Relaxed surfaces of MgNi4O8 (R-3m)

Miller indices refer to the conventional cell with roughly a = 5.7 Å, c = 14.8 Å. A slab's termination, or an adsorbate's site, needn't be the most stable one. Unless it was free, the lattice is the bulk crystal's, which may come from another functional.

A (02-21) slab with O2H added as an adsorbate (1 H, 8 Mg, 32 Ni and 66 O atoms, net moment 3 μB), relaxed in r2SCAN+U with the first 27 atoms held:
107
Lattice="10.2954 0 0 3.1004 10.8659 0 0 0 23.972" pbc="T T F"
O 4.517 6.041 6.324
O 8.38 0.566 6.444
O 2.968 0.694 6.412
O 3.717 3.251 6.404
O 9.823 6.018 6.432
O 5.399 8.8 6.374
O 9.205 3.292 6.612
O 10.761 8.663 6.587
Ni 2.285 2.296 7.029
Ni 7.828 2.191 7.133
Ni 3.263 4.948 7.091
Ni 4.175 7.623 7.121
Ni 10.166 10.32 7.123
Ni 4.814 10.403 7.109
Ni 8.535 4.925 7.155
Ni 9.35 7.616 7.168
Mg 4.561 1.661 7.319
O 6.346 1.127 7.595
O 0.991 1.166 7.819
O 7.114 3.827 7.782
O 1.762 3.914 7.823
O 7.92 6.58 7.809
O 2.705 6.654 7.809
O 3.441 9.26 7.818
O 8.716 9.296 7.783
Mg 11.863 8.384 8.32
Mg 10.242 2.997 8.392
O 3.222 2.026 8.868
O 8.515 2.119 8.961
O 9.18 4.649 9.006
O 4.021 4.734 8.996
O 4.807 7.445 8.999
O 10.099 7.526 8.962
O 10.815 10.019 8.953
O 5.592 10.16 8.972
Ni 1.807 0.949 9.508
Ni 7.013 0.936 9.533
Ni 2.572 3.685 9.509
Ni 3.37 6.387 9.539
Ni 8.533 6.38 9.54
Ni 4.163 9.103 9.538
Ni 9.331 9.099 9.538
Ni 7.714 3.668 9.556
O 1.133 2.61 10.004
O 1.924 5.319 10.134
O 2.723 8.053 10.096
O 3.511 10.76 10.142
O 6.251 2.711 10.232
O 6.952 5.243 10.222
O 7.85 8.125 10.174
O 8.546 10.667 10.217
Mg 5.129 4.403 10.748
Mg 6.709 9.828 10.705
O 2.493 0.666 11.223
O 3.286 3.574 11.238
O 4.885 8.994 11.24
O 8.331 3.484 11.323
O 3.984 6.114 11.274
O 9.91 8.921 11.317
O 9.116 6.194 11.362
O 7.602 0.752 11.454
Ni 1.712 2.444 11.915
Ni 7.674 5.136 11.924
Ni 2.506 5.152 11.909
Ni 3.295 7.863 11.914
Ni 8.469 7.857 11.91
Ni 4.123 10.576 11.901
Ni 9.26 10.561 11.942
Ni 6.934 2.417 11.958
O 10.519 1.26 12.486
O 6.253 4.073 12.484
O 11.321 4.23 12.514
O 12.038 6.73 12.471
O 7.032 6.804 12.464
O 7.804 9.507 12.457
O 12.955 9.599 12.454
O 5.513 1.352 12.556
Mg 8.801 0.395 13.066
Mg 10.277 5.891 13.117
O 7.746 2.183 13.646
O 8.405 5.003 13.648
O 3.931 7.648 13.626
O 9.136 7.612 13.639
O 10.043 10.311 13.631
O 3.116 4.954 13.674
O 4.746 10.416 13.664
O 2.407 2.255 13.85
Mg 4.217 1.755 14.065
Ni 0.958 1.17 14.345
Ni 1.685 3.922 14.331
Ni 2.501 6.614 14.321
Ni 7.649 6.592 14.333
Ni 3.349 9.305 14.318
Ni 8.548 9.31 14.324
Ni 7.023 3.857 14.371
Ni 6.479 1.068 14.514
O 9.887 0.066 14.873
O 11.381 5.579 14.867
O 4.963 0.09 15.01
O 5.727 2.681 15.047
O 7.203 8.229 15.047
O 10.699 2.803 15.058
O 6.546 5.434 15.15
O 12.498 8.174 15.171
O 7.626 0.607 16.172
O 10.658 10.163 16.36
H 11.473 9.94 16.853

A (02-21) slab with OH added as an adsorbate (1 H, 8 Mg, 32 Ni and 65 O atoms, net moment 5 μB), relaxed in r2SCAN+U with the first 27 atoms held:
106
Lattice="10.2954 0 0 3.1004 10.8659 0 0 0 23.972" pbc="T T F"
O 4.517 6.041 6.324
O 8.38 0.566 6.444
O 2.968 0.694 6.412
O 3.717 3.251 6.404
O 9.823 6.018 6.432
O 5.399 8.8 6.374
O 9.205 3.292 6.612
O 10.761 8.663 6.587
Ni 2.285 2.296 7.029
Ni 7.828 2.191 7.133
Ni 3.263 4.948 7.091
Ni 4.175 7.623 7.121
Ni 10.166 10.32 7.123
Ni 4.814 10.403 7.109
Ni 8.535 4.925 7.155
Ni 9.35 7.616 7.168
Mg 4.561 1.661 7.319
O 6.346 1.127 7.595
O 0.991 1.166 7.819
O 7.114 3.827 7.782
O 1.762 3.914 7.823
O 7.92 6.58 7.809
O 2.705 6.654 7.809
O 3.441 9.26 7.818
O 8.716 9.296 7.783
Mg 11.863 8.384 8.32
Mg 10.242 2.997 8.392
O 3.224 2.024 8.867
O 8.513 2.123 8.962
O 4.022 4.732 8.993
O 9.178 4.651 9.007
O 4.809 7.445 8.998
O 10.095 7.527 8.963
O 10.81 10.016 8.954
O 5.593 10.16 8.974
Ni 1.807 0.948 9.508
Ni 7.013 0.935 9.531
Ni 2.573 3.684 9.508
Ni 3.372 6.386 9.539
Ni 8.531 6.382 9.544
Ni 4.163 9.103 9.539
Ni 9.326 9.098 9.537
Ni 7.712 3.672 9.553
O 1.133 2.61 10.002
O 1.926 5.319 10.131
O 2.723 8.051 10.094
O 3.511 10.76 10.141
O 6.25 2.71 10.225
O 6.952 5.248 10.231
O 7.841 8.123 10.18
O 8.546 10.667 10.221
Mg 5.123 4.405 10.744
Mg 6.704 9.832 10.71
O 2.493 0.667 11.225
O 3.287 3.571 11.236
O 4.882 8.995 11.244
O 8.332 3.488 11.318
O 3.99 6.11 11.271
O 9.904 8.916 11.315
O 7.606 0.75 11.449
O 9.111 6.198 11.37
Ni 1.709 2.447 11.917
Ni 6.94 2.419 11.947
Ni 7.676 5.134 11.931
Ni 2.507 5.15 11.908
Ni 3.295 7.867 11.917
Ni 8.465 7.862 11.917
Ni 4.117 10.579 11.903
Ni 9.266 10.555 11.942
O 12.946 9.606 12.446
O 10.511 1.265 12.475
O 6.255 4.067 12.469
O 11.317 4.234 12.505
O 12.044 6.73 12.466
O 7.046 6.788 12.548
O 7.809 9.514 12.458
O 5.52 1.346 12.575
Mg 8.802 0.397 13.066
Mg 10.293 5.896 13.133
O 7.751 2.192 13.639
O 9.152 7.626 13.624
O 3.928 7.667 13.632
O 10.063 10.317 13.641
O 3.119 4.948 13.669
O 8.407 5.011 13.661
O 4.723 10.425 13.674
O 2.389 2.25 13.858
Mg 4.181 1.741 14.107
Ni 0.926 1.179 14.347
Ni 1.679 3.925 14.33
Ni 7.004 3.869 14.345
Ni 2.508 6.612 14.317
Ni 7.685 6.608 14.326
Ni 3.317 9.32 14.32
Ni 8.576 9.313 14.337
Ni 6.448 1.095 14.425
O 9.844 0.084 14.859
O 11.391 5.579 14.867
O 5.011 0.102 15.03
O 5.724 2.671 15.029
O 10.662 2.821 15.037
O 6.406 5.469 14.972
O 7.203 8.258 15.037
O 12.47 8.175 15.143
O 8.417 6.703 15.986
H 7.686 6.404 16.553

A (02-21) slab with O added as an adsorbate (8 Mg, 32 Ni and 65 O atoms, net moment 2 μB), relaxed in r2SCAN+U with the first 27 atoms held:
105
Lattice="10.2954 0 0 3.1004 10.8659 0 0 0 23.972" pbc="T T F"
O 4.517 6.041 6.324
O 8.38 0.566 6.444
O 2.968 0.694 6.412
O 3.717 3.251 6.404
O 9.823 6.018 6.432
O 5.399 8.8 6.374
O 9.205 3.292 6.612
O 10.761 8.663 6.587
Ni 2.285 2.296 7.029
Ni 7.828 2.191 7.133
Ni 3.263 4.948 7.091
Ni 4.175 7.623 7.121
Ni 10.166 10.32 7.123
Ni 4.814 10.403 7.109
Ni 8.535 4.925 7.155
Ni 9.35 7.616 7.168
Mg 4.561 1.661 7.319
O 6.346 1.127 7.595
O 0.991 1.166 7.819
O 7.114 3.827 7.782
O 1.762 3.914 7.823
O 7.92 6.58 7.809
O 2.705 6.654 7.809
O 3.441 9.26 7.818
O 8.716 9.296 7.783
Mg 11.863 8.384 8.32
Mg 10.242 2.997 8.392
O 3.225 2.024 8.867
O 8.512 2.123 8.962
O 4.023 4.732 8.994
O 9.177 4.65 9.007
O 4.809 7.444 8.998
O 10.096 7.528 8.962
O 10.812 10.018 8.953
O 5.594 10.159 8.974
Ni 1.808 0.948 9.508
Ni 7.012 0.937 9.533
Ni 2.574 3.684 9.508
Ni 3.372 6.386 9.539
Ni 8.532 6.382 9.542
Ni 4.164 9.102 9.539
Ni 9.329 9.101 9.537
Ni 7.71 3.672 9.553
O 1.134 2.609 10.003
O 1.927 5.318 10.131
O 2.724 8.051 10.093
O 3.512 10.76 10.141
O 6.247 2.713 10.232
O 6.95 5.249 10.227
O 7.849 8.126 10.182
O 8.548 10.669 10.222
Mg 5.122 4.406 10.746
Mg 6.706 9.833 10.715
O 2.494 0.665 11.224
O 3.289 3.57 11.236
O 4.884 8.993 11.243
O 8.327 3.491 11.319
O 3.99 6.112 11.272
O 9.911 8.921 11.317
O 9.114 6.196 11.364
O 7.605 0.761 11.454
Ni 1.716 2.443 11.919
Ni 2.508 5.149 11.908
Ni 7.674 5.138 11.926
Ni 3.295 7.865 11.917
Ni 8.474 7.865 11.913
Ni 4.119 10.577 11.903
Ni 9.268 10.558 11.946
Ni 6.937 2.424 11.954
O 12.948 9.601 12.444
O 10.514 1.264 12.475
O 6.253 4.077 12.483
O 11.32 4.228 12.503
O 12.04 6.728 12.461
O 7.046 6.804 12.518
O 7.816 9.512 12.457
O 5.521 1.349 12.586
Mg 8.804 0.392 13.064
Mg 10.292 5.883 13.119
O 7.754 2.197 13.639
O 8.405 5.004 13.647
O 9.155 7.613 13.634
O 3.924 7.661 13.635
O 10.067 10.317 13.643
O 3.116 4.95 13.673
O 4.723 10.424 13.674
O 2.394 2.251 13.865
Mg 4.185 1.737 14.135
Ni 0.928 1.177 14.347
Ni 1.676 3.925 14.332
Ni 2.499 6.614 14.314
Ni 7.682 6.629 14.292
Ni 3.319 9.317 14.321
Ni 6.455 1.089 14.431
Ni 7.024 3.862 14.361
Ni 8.575 9.302 14.353
O 9.844 0.083 14.857
O 11.377 5.58 14.862
O 5.018 0.104 15.04
O 5.748 2.674 15.045
O 10.655 2.822 15.027
O 6.437 5.486 15.04
O 7.21 8.264 15.018
O 12.447 8.182 15.128
O 8.133 6.519 16.001

A (02-21) slab (8 Mg, 32 Ni and 64 O atoms, net moment 4 μB), relaxed in r2SCAN+U with the first 27 atoms held:
104
Lattice="10.2954 0 0 3.1004 10.8659 0 0 0 23.972" pbc="T T F"
O 4.517 6.041 6.324
O 8.38 0.566 6.444
O 2.968 0.694 6.412
O 3.717 3.251 6.404
O 9.823 6.018 6.432
O 5.399 8.8 6.374
O 9.205 3.292 6.612
O 10.761 8.663 6.587
Ni 2.285 2.296 7.029
Ni 7.828 2.191 7.133
Ni 3.263 4.948 7.091
Ni 4.175 7.623 7.121
Ni 10.166 10.32 7.123
Ni 4.814 10.403 7.109
Ni 8.535 4.925 7.155
Ni 9.35 7.616 7.168
Mg 4.561 1.661 7.319
O 6.346 1.127 7.595
O 0.991 1.166 7.819
O 7.114 3.827 7.782
O 1.762 3.914 7.823
O 7.92 6.58 7.809
O 2.705 6.654 7.809
O 3.441 9.26 7.818
O 8.716 9.296 7.783
Mg 11.863 8.384 8.32
Mg 10.242 2.997 8.392
O 3.224 2.024 8.868
O 8.512 2.12 8.961
O 9.178 4.648 9.006
O 4.022 4.733 8.995
O 4.808 7.445 8.999
O 10.096 7.528 8.964
O 10.813 10.019 8.953
O 5.593 10.159 8.974
Ni 1.808 0.948 9.509
Ni 7.011 0.937 9.531
Ni 2.573 3.684 9.509
Ni 3.371 6.386 9.539
Ni 8.531 6.382 9.54
Ni 4.163 9.103 9.539
Ni 9.329 9.1 9.538
Ni 7.711 3.67 9.554
O 1.134 2.609 10.003
O 1.925 5.318 10.131
O 2.722 8.052 10.094
O 3.512 10.76 10.142
O 6.246 2.713 10.23
O 6.951 5.246 10.22
O 7.848 8.128 10.176
O 8.544 10.668 10.224
Mg 5.124 4.409 10.748
Mg 6.703 9.827 10.71
O 2.493 0.664 11.226
O 3.287 3.572 11.238
O 4.881 8.994 11.244
O 8.326 3.485 11.319
O 3.984 6.114 11.275
O 9.91 8.924 11.318
O 9.113 6.197 11.36
O 7.598 0.755 11.45
Ni 1.713 2.444 11.918
Ni 7.672 5.14 11.923
Ni 2.503 5.151 11.908
Ni 3.29 7.866 11.916
Ni 8.469 7.858 11.912
Ni 4.117 10.577 11.903
Ni 9.262 10.556 11.944
Ni 6.933 2.424 11.953
O 12.944 9.603 12.442
O 10.513 1.265 12.474
O 6.253 4.076 12.484
O 11.315 4.23 12.502
O 12.034 6.73 12.459
O 7.033 6.807 12.465
O 7.808 9.508 12.465
O 5.514 1.348 12.584
Mg 8.801 0.399 13.058
Mg 10.28 5.889 13.113
O 7.751 2.187 13.635
O 8.406 5.007 13.645
O 9.139 7.613 13.637
O 3.916 7.663 13.636
O 10.057 10.311 13.641
O 3.106 4.953 13.675
O 4.717 10.422 13.678
O 2.389 2.254 13.867
Mg 4.187 1.756 14.123
Ni 0.922 1.179 14.347
Ni 1.666 3.927 14.33
Ni 2.487 6.617 14.313
Ni 7.655 6.595 14.335
Ni 3.307 9.319 14.319
Ni 8.563 9.31 14.33
Ni 6.452 1.089 14.427
Ni 7.033 3.86 14.371
O 9.836 0.085 14.855
O 11.364 5.583 14.861
O 5.013 0.096 15.034
O 5.746 2.665 15.047
O 10.652 2.822 15.032
O 6.553 5.436 15.149
O 7.214 8.234 15.05
O 12.434 8.185 15.125

A (02-21) slab with O2H added as an adsorbate (1 H, 8 Mg, 32 Ni and 66 O atoms, net moment 5 μB), relaxed in r2SCAN+U with the first 27 atoms held:
107
Lattice="10.2954 0 0 3.1004 10.8659 0 0 0 23.972" pbc="T T F"
O 4.517 6.041 6.324
O 8.38 0.566 6.444
O 2.968 0.694 6.412
O 3.717 3.251 6.404
O 9.823 6.018 6.432
O 5.399 8.8 6.374
O 9.205 3.292 6.612
O 10.761 8.663 6.587
Ni 2.285 2.296 7.029
Ni 7.828 2.191 7.133
Ni 3.263 4.948 7.091
Ni 4.175 7.623 7.121
Ni 10.166 10.32 7.123
Ni 4.814 10.403 7.109
Ni 8.535 4.925 7.155
Ni 9.35 7.616 7.168
Mg 4.561 1.661 7.319
O 6.346 1.127 7.595
O 0.991 1.166 7.819
O 7.114 3.827 7.782
O 1.762 3.914 7.823
O 7.92 6.58 7.809
O 2.705 6.654 7.809
O 3.441 9.26 7.818
O 8.716 9.296 7.783
Mg 11.863 8.384 8.32
Mg 10.242 2.997 8.392
O 3.224 2.024 8.868
O 8.512 2.123 8.961
O 4.019 4.734 8.995
O 9.176 4.65 9.009
O 4.806 7.442 8.999
O 10.098 7.526 8.962
O 10.815 10.019 8.952
O 5.595 10.157 8.974
Ni 1.81 0.946 9.508
Ni 7.012 0.937 9.528
Ni 2.572 3.683 9.508
Ni 3.367 6.387 9.539
Ni 8.529 6.381 9.544
Ni 4.165 9.101 9.539
Ni 9.332 9.098 9.539
Ni 7.709 3.674 9.554
O 1.134 2.607 10.002
O 1.921 5.316 10.132
O 2.722 8.053 10.093
O 3.514 10.758 10.142
O 6.242 2.715 10.229
O 6.945 5.248 10.222
O 7.854 8.125 10.181
O 8.548 10.666 10.218
Mg 5.121 4.414 10.743
Mg 6.712 9.822 10.716
O 2.494 0.661 11.227
O 3.287 3.572 11.237
O 4.886 8.991 11.241
O 8.32 3.488 11.318
O 3.975 6.116 11.278
O 9.918 8.925 11.319
O 7.607 0.769 11.443
O 9.103 6.189 11.37
Ni 1.712 2.438 11.916
Ni 6.93 2.43 11.942
Ni 2.497 5.146 11.908
Ni 7.659 5.148 11.931
Ni 3.287 7.86 11.915
Ni 8.468 7.857 11.921
Ni 4.121 10.571 11.901
Ni 9.272 10.557 11.939
O 12.95 9.59 12.439
O 10.512 1.257 12.474
O 6.234 4.075 12.483
O 11.314 4.218 12.503
O 12.018 6.72 12.461
O 7.029 6.813 12.469
O 7.823 9.514 12.459
O 5.518 1.349 12.58
Mg 8.802 0.378 13.044
Mg 10.261 5.864 13.111
O 7.75 2.208 13.63
O 9.15 7.603 13.647
O 3.906 7.651 13.637
O 10.088 10.331 13.627
O 3.101 4.948 13.677
O 8.373 4.99 13.659
O 4.716 10.418 13.677
O 2.39 2.247 13.865
Mg 4.18 1.709 14.097
Ni 0.921 1.172 14.345
Ni 7.005 3.818 14.343
Ni 1.664 3.917 14.327
Ni 2.473 6.612 14.308
Ni 3.307 9.312 14.32
Ni 6.456 1.077 14.419
Ni 7.692 6.648 14.376
Ni 8.582 9.313 14.355
O 9.835 0.08 14.853
O 11.357 5.57 14.861
O 5.021 0.129 15.044
O 5.761 2.666 15.046
O 10.661 2.813 15.044
O 6.346 5.443 15.061
O 12.447 8.173 15.139
O 7.328 8.257 15.127
H 6.176 5.431 16.009
O 8.974 6.233 16.476
O 8.395 5.843 17.461

A (02-21) slab with O2H added as an adsorbate (1 H, 8 Mg, 32 Ni and 66 O atoms, net moment 7 μB), relaxed in r2SCAN+U with the first 27 atoms held:
107
Lattice="10.2954 0 0 3.1004 10.8659 0 0 0 23.972" pbc="T T F"
O 4.517 6.041 6.324
O 8.38 0.566 6.444
O 2.968 0.694 6.412
O 3.717 3.251 6.404
O 9.823 6.018 6.432
O 5.399 8.8 6.374
O 9.205 3.292 6.612
O 10.761 8.663 6.587
Ni 2.285 2.296 7.029
Ni 7.828 2.191 7.133
Ni 3.263 4.948 7.091
Ni 4.175 7.623 7.121
Ni 10.166 10.32 7.123
Ni 4.814 10.403 7.109
Ni 8.535 4.925 7.155
Ni 9.35 7.616 7.168
Mg 4.561 1.661 7.319
O 6.346 1.127 7.595
O 0.991 1.166 7.819
O 7.114 3.827 7.782
O 1.762 3.914 7.823
O 7.92 6.58 7.809
O 2.705 6.654 7.809
O 3.441 9.26 7.818
O 8.716 9.296 7.783
Mg 11.863 8.384 8.32
Mg 10.242 2.997 8.392
O 3.224 2.024 8.867
O 8.512 2.124 8.961
O 4.02 4.734 8.995
O 9.176 4.65 9.009
O 4.806 7.442 8.999
O 10.098 7.526 8.962
O 10.816 10.019 8.951
O 5.595 10.157 8.974
Ni 1.81 0.946 9.508
Ni 7.013 0.937 9.528
Ni 2.572 3.683 9.508
Ni 3.367 6.387 9.538
Ni 8.528 6.381 9.543
Ni 4.165 9.101 9.538
Ni 9.332 9.099 9.538
Ni 7.709 3.674 9.554
O 1.134 2.607 10.003
O 1.921 5.315 10.132
O 2.722 8.052 10.093
O 3.514 10.758 10.141
O 6.242 2.715 10.229
O 6.945 5.249 10.222
O 7.854 8.126 10.178
O 8.548 10.667 10.216
Mg 5.121 4.413 10.742
Mg 6.712 9.823 10.716
O 2.494 0.661 11.226
O 3.287 3.571 11.237
O 4.886 8.991 11.241
O 8.319 3.49 11.32
O 3.976 6.116 11.278
O 9.919 8.926 11.316
O 7.606 0.77 11.443
O 9.104 6.189 11.366
Ni 1.713 2.438 11.915
Ni 6.929 2.431 11.943
Ni 2.498 5.146 11.907
Ni 7.659 5.15 11.932
Ni 3.288 7.86 11.914
Ni 8.47 7.858 11.917
Ni 4.121 10.571 11.901
Ni 9.272 10.557 11.938
O 12.95 9.591 12.439
O 10.512 1.258 12.474
O 6.233 4.076 12.484
O 11.314 4.218 12.502
O 12.02 6.72 12.459
O 7.033 6.816 12.47
O 7.823 9.514 12.457
O 5.517 1.348 12.579
Mg 8.802 0.378 13.045
Mg 10.263 5.865 13.105
O 7.748 2.208 13.632
O 9.162 7.603 13.637
O 3.906 7.651 13.637
O 10.084 10.327 13.625
O 3.101 4.948 13.677
O 8.372 4.998 13.659
O 4.717 10.418 13.677
O 2.391 2.247 13.865
Mg 4.178 1.704 14.096
Ni 0.921 1.172 14.345
Ni 7.003 3.822 14.343
Ni 1.664 3.917 14.327
Ni 2.473 6.612 14.308
Ni 3.308 9.312 14.32
Ni 6.454 1.073 14.418
Ni 7.703 6.661 14.377
Ni 8.58 9.303 14.353
O 9.835 0.081 14.853
O 11.357 5.57 14.859
O 5.021 0.121 15.041
O 5.758 2.664 15.044
O 10.661 2.812 15.042
O 6.351 5.459 15.057
O 12.449 8.172 15.14
O 7.331 8.256 15.129
H 6.175 5.456 16.004
O 8.934 6.21 16.503
O 8.312 6.168 17.539

A (02-21) slab with O2H added as an adsorbate (1 H, 8 Mg, 32 Ni and 66 O atoms, net moment 5 μB), relaxed in r2SCAN+U with the first 27 atoms held:
107
Lattice="10.2954 0 0 3.1004 10.8659 0 0 0 23.972" pbc="T T F"
O 4.517 6.041 6.324
O 8.38 0.566 6.444
O 2.968 0.694 6.412
O 3.717 3.251 6.404
O 9.823 6.018 6.432
O 5.399 8.8 6.374
O 9.205 3.292 6.612
O 10.761 8.663 6.587
Ni 2.285 2.296 7.029
Ni 7.828 2.191 7.133
Ni 3.263 4.948 7.091
Ni 4.175 7.623 7.121
Ni 10.166 10.32 7.123
Ni 4.814 10.403 7.109
Ni 8.535 4.925 7.155
Ni 9.35 7.616 7.168
Mg 4.561 1.661 7.319
O 6.346 1.127 7.595
O 0.991 1.166 7.819
O 7.114 3.827 7.782
O 1.762 3.914 7.823
O 7.92 6.58 7.809
O 2.705 6.654 7.809
O 3.441 9.26 7.818
O 8.716 9.296 7.783
Mg 11.863 8.384 8.32
Mg 10.242 2.997 8.392
O 3.224 2.024 8.868
O 8.512 2.123 8.961
O 4.019 4.734 8.995
O 9.176 4.651 9.01
O 4.806 7.442 8.999
O 10.099 7.526 8.962
O 10.816 10.019 8.952
O 5.595 10.157 8.974
Ni 1.81 0.946 9.508
Ni 7.013 0.936 9.528
Ni 2.572 3.683 9.508
Ni 3.367 6.387 9.538
Ni 8.529 6.381 9.544
Ni 4.165 9.101 9.538
Ni 9.333 9.098 9.539
Ni 7.709 3.673 9.554
O 1.134 2.607 10.002
O 1.921 5.316 10.131
O 2.722 8.053 10.093
O 3.515 10.757 10.141
O 6.243 2.714 10.229
O 6.945 5.248 10.223
O 7.855 8.124 10.18
O 8.549 10.666 10.218
Mg 5.121 4.414 10.743
Mg 6.712 9.822 10.716
O 2.495 0.661 11.226
O 3.286 3.572 11.237
O 4.886 8.991 11.241
O 8.321 3.488 11.318
O 3.975 6.116 11.278
O 9.918 8.924 11.318
O 7.608 0.769 11.442
O 9.104 6.189 11.37
Ni 1.712 2.438 11.915
Ni 6.931 2.429 11.942
Ni 2.497 5.146 11.907
Ni 7.66 5.147 11.931
Ni 3.288 7.86 11.914
Ni 8.468 7.857 11.921
Ni 4.121 10.571 11.901
Ni 9.273 10.557 11.939
O 12.951 9.589 12.439
O 10.512 1.257 12.474
O 6.235 4.074 12.483
O 11.313 4.218 12.503
O 12.018 6.72 12.46
O 7.03 6.812 12.469
O 7.823 9.514 12.458
O 5.518 1.349 12.579
Mg 8.802 0.377 13.045
Mg 10.261 5.866 13.11
O 7.751 2.208 13.631
O 9.15 7.603 13.647
O 3.906 7.65 13.637
O 10.088 10.331 13.627
O 3.1 4.948 13.677
O 8.373 4.99 13.66
O 4.718 10.417 13.677
O 2.391 2.247 13.864
Mg 4.181 1.709 14.096
Ni 0.922 1.171 14.344
Ni 7.005 3.817 14.343
Ni 1.663 3.916 14.326
Ni 2.472 6.611 14.308
Ni 3.308 9.312 14.32
Ni 6.457 1.077 14.419
Ni 7.691 6.649 14.376
Ni 8.583 9.313 14.354
O 9.837 0.08 14.853
O 11.356 5.569 14.861
O 5.021 0.13 15.044
O 5.761 2.666 15.046
O 10.661 2.811 15.041
O 6.339 5.443 15.053
O 12.45 8.171 15.14
O 7.329 8.257 15.126
H 6.151 5.435 15.998
O 8.924 6.163 16.505
O 9.015 5.011 16.855

A (02-21) slab with O2H added as an adsorbate (1 H, 8 Mg, 32 Ni and 66 O atoms, net moment 5 μB), relaxed in r2SCAN+U with the first 27 atoms held:
107
Lattice="10.2954 0 0 3.1004 10.8659 0 0 0 23.972" pbc="T T F"
O 4.517 6.041 6.324
O 8.38 0.566 6.444
O 2.968 0.694 6.412
O 3.717 3.251 6.404
O 9.823 6.018 6.432
O 5.399 8.8 6.374
O 9.205 3.292 6.612
O 10.761 8.663 6.587
Ni 2.285 2.296 7.029
Ni 7.828 2.191 7.133
Ni 3.263 4.948 7.091
Ni 4.175 7.623 7.121
Ni 10.166 10.32 7.123
Ni 4.814 10.403 7.109
Ni 8.535 4.925 7.155
Ni 9.35 7.616 7.168
Mg 4.561 1.661 7.319
O 6.346 1.127 7.595
O 0.991 1.166 7.819
O 7.114 3.827 7.782
O 1.762 3.914 7.823
O 7.92 6.58 7.809
O 2.705 6.654 7.809
O 3.441 9.26 7.818
O 8.716 9.296 7.783
Mg 11.863 8.384 8.32
Mg 10.242 2.997 8.392
O 3.224 2.026 8.866
O 8.514 2.121 8.961
O 9.178 4.649 9.004
O 4.019 4.733 8.999
O 4.806 7.441 9
O 10.093 7.528 8.965
O 10.813 10.018 8.953
O 5.595 10.161 8.971
Ni 1.809 0.948 9.507
Ni 7.016 0.935 9.533
Ni 2.57 3.685 9.51
Ni 3.366 6.386 9.545
Ni 8.528 6.384 9.536
Ni 4.166 9.101 9.54
Ni 9.329 9.101 9.538
Ni 7.713 3.669 9.552
O 1.13 2.609 10.003
O 1.921 5.317 10.14
O 2.723 8.053 10.099
O 3.516 10.757 10.141
O 6.252 2.709 10.232
O 6.948 5.244 10.219
O 7.846 8.133 10.177
O 8.55 10.669 10.226
Mg 5.119 4.403 10.749
Mg 6.708 9.836 10.712
O 2.5 0.672 11.22
O 3.284 3.564 11.237
O 4.898 8.993 11.237
O 8.334 3.487 11.316
O 3.977 6.111 11.287
O 9.109 6.199 11.349
O 9.909 8.921 11.319
O 7.611 0.749 11.453
Ni 1.704 2.444 11.911
Ni 2.501 5.136 11.926
Ni 7.673 5.138 11.917
Ni 3.3 7.857 11.929
Ni 8.465 7.861 11.909
Ni 4.134 10.573 11.901
Ni 9.269 10.554 11.946
Ni 6.948 2.42 11.951
O 10.52 1.253 12.483
O 6.26 4.071 12.482
O 11.304 4.222 12.535
O 12.041 6.704 12.509
O 7.029 6.806 12.46
O 7.814 9.51 12.473
O 12.979 9.588 12.451
O 5.529 1.349 12.578
Mg 8.815 0.359 13.069
Mg 10.278 5.901 13.05
O 7.764 2.187 13.635
O 8.413 5.007 13.642
O 9.14 7.601 13.632
O 3.96 7.653 13.644
O 10.066 10.312 13.638
O 3.096 4.903 13.686
O 4.753 10.43 13.667
O 2.403 2.243 13.841
Mg 4.204 1.756 14.095
Ni 0.929 1.148 14.348
Ni 1.678 3.865 14.346
Ni 2.568 6.642 14.343
Ni 7.647 6.591 14.321
Ni 3.363 9.301 14.346
Ni 6.461 1.09 14.423
Ni 7.038 3.857 14.364
Ni 8.593 9.297 14.353
O 9.855 0.078 14.87
O 11.292 5.583 14.911
O 5.015 0.109 15.021
O 5.755 2.666 15.045
O 7.199 8.224 15.031
O 10.777 2.743 15.134
O 12.472 8.19 15.14
O 6.56 5.431 15.153
H 10.954 5.675 15.807
O 9.737 8.954 16.256
O 9.784 7.838 16.712
